Relaxed structures from a DFT study of the aqueous oxidation of the Ge-Si bond of GeH2(SiH3)-SiH3 (a cluster model of SiGe) by ClO⁻; 3 further explicit waters

They can include metastable forms and fragments. Learned potentials proposed many of the starting structures.

The reactants' complex (1 Cl, 1 Ge, 14 H, 4 O and 2 Si atoms, charge -1, singlet), relaxed in B3LYP-D4 in a continuum of water:
22
pbc="F F F"
Si -0.044 -2.201 -0.359
Ge 0.239 -1.483 1.903
Si -1.043 0.418 2.576
O 0.274 1.699 -1.1
Cl 0.124 3.392 -1.198
O 2.572 1.198 0.148
O 0.76 0.771 -3.55
O -2.183 0.69 -0.905
H -1.472 -2.494 -0.641
H 0.735 -3.451 -0.57
H 0.443 -1.183 -1.32
H 1.739 -1.184 2.145
H -0.126 -2.664 2.833
H -0.81 0.673 4.024
H -2.493 0.166 2.379
H -0.654 1.633 1.82
H 1.691 1.371 -0.295
H 2.385 0.525 0.819
H 0.582 1.125 -2.631
H 0.805 -0.188 -3.429
H -1.26 1.069 -0.97
H -2.265 0.118 -1.681

The products' complex (1 Cl, 1 Ge, 14 H, 4 O and 2 Si atoms, charge -1, singlet), relaxed in B3LYP-D4 in a continuum of water:
22
pbc="F F F"
Si -0.861 1.849 1.714
Ge 0.105 -0.341 1.696
Si -1.51 -2.563 0.128
O -0.559 -1.21 0.198
Cl 1.408 1.643 -2.971
O 1.591 -1.28 -1.717
O -1.38 0.772 -1.702
O 2.79 2.069 -0.166
H -2.326 1.726 1.52
H -0.271 2.693 0.65
H -0.584 2.455 3.041
H -0.334 -1.23 2.877
H 1.63 -0.404 1.51
H -2.761 -2.362 0.901
H -0.788 -3.736 0.685
H -1.831 -2.801 -1.298
H 0.864 -1.262 -1.064
H 1.556 -0.393 -2.137
H -0.539 1.082 -2.104
H -1.101 0.078 -1.073
H 2.344 1.937 -1.034
H 2.557 1.278 0.344

An intermediate (1 Cl, 1 Ge, 14 H, 4 O and 2 Si atoms, charge -1, singlet), relaxed in B3LYP-D4 in a continuum of water:
22
pbc="F F F"
Si 0.807 -2.78 1.134
Ge 1.408 -0.521 0.621
Si 0.107 0.959 2.019
O -0.858 1.343 0.28
Cl -2.185 2.439 0.391
O -2 -0.707 -1.115
O -0.847 0.433 -3.429
O 0.518 2.352 -1.84
H -0.543 -3.08 0.577
H 1.758 -3.777 0.57
H 0.744 -2.993 2.605
H 2.902 -0.35 1.005
H 1.341 -0.374 -0.917
H 0.937 0.549 3.253
H -1.212 0.515 2.556
H 0.384 2.422 2.103
H 0.084 1.993 -1.023
H -1.563 -0.027 -0.541
H -1.626 -1.553 -0.83
H -0.326 1.127 -2.97
H 1.445 2.082 -1.759
H -1.274 -0.052 -2.69
